Relaxed structures: P63/mmc CaIn2P2(0001) on I4/mcm TlInTe2(110)

3 cells of CaIn2P2(0001) on 1 of TlInTe2(110), with [01-10] along [1-1-1]; the film is strained by +3.4% and −0.3% in the plane and −0.9% along its normal. The learned potential PET-MAD placed the film on the substrate, for up to three pairs of terminations. DFT then relaxed up to 6 Å on each side of the interface, with the rest of the substrate held and the rest of the film rigid, and the same atoms of each slab alone.

The interface (9 Ca, 26 In, 18 P, 16 Te and 8 Tl atoms), relaxed in r2SCAN+rVV10:
77
Lattice="7.0347 0 0 -3.3192 6.2025 0 0 0 64" pbc="T T F"
Tl 2.785 4.548 7.606
Te 4.48 1.542 7.988
In 3.476 0.054 10.152
In -1.634 3.055 10.165
Te 1.128 3.585 10.238
Te -2.598 5.723 10.198
Te 4.442 1.544 12.348
Tl 0.929 1.551 13.234
Tl 2.787 4.652 13.234
Te -0.731 4.652 14.075
In 3.517 0 16.252
Te 6.314 0.432 16.252
Te 2.579 2.669 16.252
In -1.66 3.101 16.252
Te -0.731 4.652 18.429
Tl 0.929 1.551 19.269
Tl 2.787 4.652 19.269
Te 4.446 1.551 20.11
In 3.517 0 22.287
In -1.66 3.101 22.287
Te 1.137 3.533 22.287
Te -2.598 5.771 22.287
Te 4.446 1.551 24.463
Tl 0.929 1.551 25.304
Tl 2.787 4.652 25.304
Te -0.7 4.678 26.231
Te 2.576 2.671 28.273
In 5.352 3.068 28.314
In 3.595 0.019 28.378
Te 6.358 0.443 28.378
Te -0.887 4.748 30.57
Tl 1.026 1.784 30.965
In 3.102 2.557 33.038
In 6.497 0.481 33.156
In -0.413 4.657 33.449
P 1.974 4.644 34.341
P 1.813 0.53 34.446
P 5.401 2.59 34.379
Ca 4.185 0.545 36.161
Ca 0.735 2.577 36.169
Ca 4.279 4.661 36.17
P 6.519 0.536 37.931
P 3.068 2.604 37.931
P -0.384 4.671 37.931
In 1.838 0.553 39.082
In 5.421 2.621 39.082
In 1.97 4.688 39.082
In 1.838 0.553 41.862
In 5.422 2.62 41.862
In 1.971 4.688 41.862
P 6.52 0.536 43.016
P 3.068 2.604 43.016
P -0.383 4.672 43.016
Ca 4.174 0.537 44.788
Ca 0.723 2.604 44.788
Ca 4.306 4.672 44.788
P 1.828 0.535 46.562
P 5.411 2.602 46.562
P 1.96 4.67 46.562
In 6.508 0.517 47.716
In 3.057 2.584 47.716
In -0.394 4.652 47.716
In 6.508 0.518 50.496
In 3.056 2.586 50.496
In -0.395 4.653 50.496
P 1.828 0.534 51.649
P 5.411 2.602 51.649
P 1.96 4.669 51.649
Ca 4.18 0.546 53.441
Ca 0.729 2.614 53.441
Ca 4.312 4.681 53.441
P 6.53 0.554 55.156
P 3.078 2.622 55.156
P -0.373 4.689 55.156
In 1.855 0.578 56.386
In 5.438 2.645 56.386
In 1.987 4.713 56.386

The slab of I4/mcm TlInTe2(110) alone (8 In, 16 Te and 8 Tl atoms), relaxed in r2SCAN+rVV10:
32
Lattice="7.0347 0 0 -3.3192 6.2025 0 0 0 38.4" pbc="T T F"
Tl 2.785 4.548 7.539
Te 4.48 1.542 7.921
In 3.476 0.054 10.085
In -1.634 3.055 10.098
Te -2.598 5.723 10.131
Te 1.128 3.585 10.17
Te 4.442 1.544 12.28
Tl 0.929 1.551 13.167
Tl 2.787 4.652 13.167
Te -0.731 4.652 14.008
In 3.517 0 16.184
Te 6.314 0.432 16.184
Te 2.579 2.669 16.184
In -1.66 3.101 16.184
Te -0.731 4.652 18.361
Tl 0.929 1.551 19.202
Tl 2.787 4.652 19.202
Te 4.446 1.551 20.043
In 3.517 0 22.219
In -1.66 3.101 22.219
Te 1.137 3.533 22.219
Te -2.598 5.771 22.219
Te 4.446 1.551 24.396
Tl 0.929 1.551 25.237
Tl 2.787 4.652 25.237
Te -0.734 4.647 26.111
Te 6.307 0.484 28.228
Te 2.576 2.618 28.271
In 5.336 3.156 28.309
In 0.226 6.154 28.297
Te -0.702 4.642 30.477
Tl 0.907 1.455 30.861

The strained slab of P63/mmc CaIn2P2(0001) alone (9 Ca, 18 In and 18 P atoms), relaxed in r2SCAN+rVV10:
45
Lattice="7.0347 0 0 -3.3192 6.2025 0 0 0 38.4" pbc="T T F"
In 3.074 2.578 7.214
In 6.498 0.516 7.773
In -0.386 4.644 8.315
P 1.812 0.558 8.926
P 5.391 2.592 8.943
P 2.012 4.646 8.928
Ca 4.195 0.582 10.712
Ca 0.758 2.558 10.732
Ca 4.263 4.661 10.739
P 6.529 0.542 12.504
P 3.077 2.609 12.504
P -0.374 4.677 12.504
In 1.847 0.559 13.655
In 5.431 2.626 13.655
In 1.979 4.694 13.655
In 1.848 0.558 16.435
In 5.431 2.626 16.435
In 1.98 4.693 16.435
P 6.529 0.542 17.588
P 3.078 2.61 17.588
P -0.374 4.677 17.588
Ca 4.184 0.542 19.361
Ca 0.732 2.61 19.361
Ca 4.316 4.677 19.361
P 1.837 0.54 21.135
P 5.421 2.608 21.135
P 1.969 4.675 21.135
In 6.518 0.522 22.288
In 3.066 2.59 22.288
In -0.385 4.657 22.288
In 6.517 0.524 25.069
In 3.066 2.591 25.069
In -0.386 4.659 25.069
P 1.837 0.539 26.222
P 5.421 2.607 26.222
P 1.969 4.674 26.222
Ca 4.19 0.551 28.014
Ca 0.738 2.619 28.014
Ca 4.322 4.687 28.014
P 6.539 0.56 29.728
P 3.088 2.627 29.728
P -0.363 4.695 29.728
In 1.864 0.583 30.959
In 5.448 2.651 30.959
In 1.997 4.718 30.959
